Relaxed crystal structures

Ho2Ir2Zn (Immm), relaxed in r2SCAN:
{"group": "Immm", "cell": {"a": 4.105, "b": 5.815, "c": 8.199}, "sites": [["Ho", "4i", 0, 0, 0.2973], ["Ir", "4g", 0, 0.2692, 0], ["Zn", "2b", 0, 0.5, 0.5]]}

Nd2Ni2Ga (Immm), relaxed in r2SCAN:
{"group": "Immm", "cell": {"a": 4.248, "b": 5.392, "c": 8.567}, "sites": [["Nd", "4i", 0, 0, 0.3003], ["Ni", "4g", 0, 0.2611, 0], ["Ga", "2b", 0, 0.5, 0.5]]}

Sr2Zn2Al (Immm), relaxed in r2SCAN:
{"group": "Immm", "cell": {"a": 4.52, "b": 5.789, "c": 10.07}, "sites": [["Sr", "4i", 0, 0, 0.3101], ["Zn", "4g", 0, 0.2403, 0], ["Al", "2b", 0, 0.5, 0.5]]}

Nd2Co2Al (Immm), relaxed in PBEsol:
{"group": "Immm", "cell": {"a": 4.001, "b": 5.45, "c": 8.735}, "sites": [["Nd", "4i", 0, 0, 0.2977], ["Co", "4g", 0, 0.2804, 0], ["Al", "2b", 0, 0.5, 0.5]]}

Na2Zn2Al (Immm), relaxed in r2SCAN:
{"group": "Immm", "cell": {"a": 4.414, "b": 5.166, "c": 9.574}, "sites": [["Na", "4i", 0, 0, 0.3027], ["Zn", "4g", 0, 0.2537, 0], ["Al", "2b", 0, 0.5, 0.5]]}

Ho2Ir2Al (Immm), relaxed in r2SCAN:
{"group": "Immm", "cell": {"a": 4.065, "b": 5.792, "c": 8.399}, "sites": [["Ho", "4i", 0, 0, 0.3022], ["Ir", "4g", 0, 0.2585, 0], ["Al", "2b", 0, 0.5, 0.5]]}
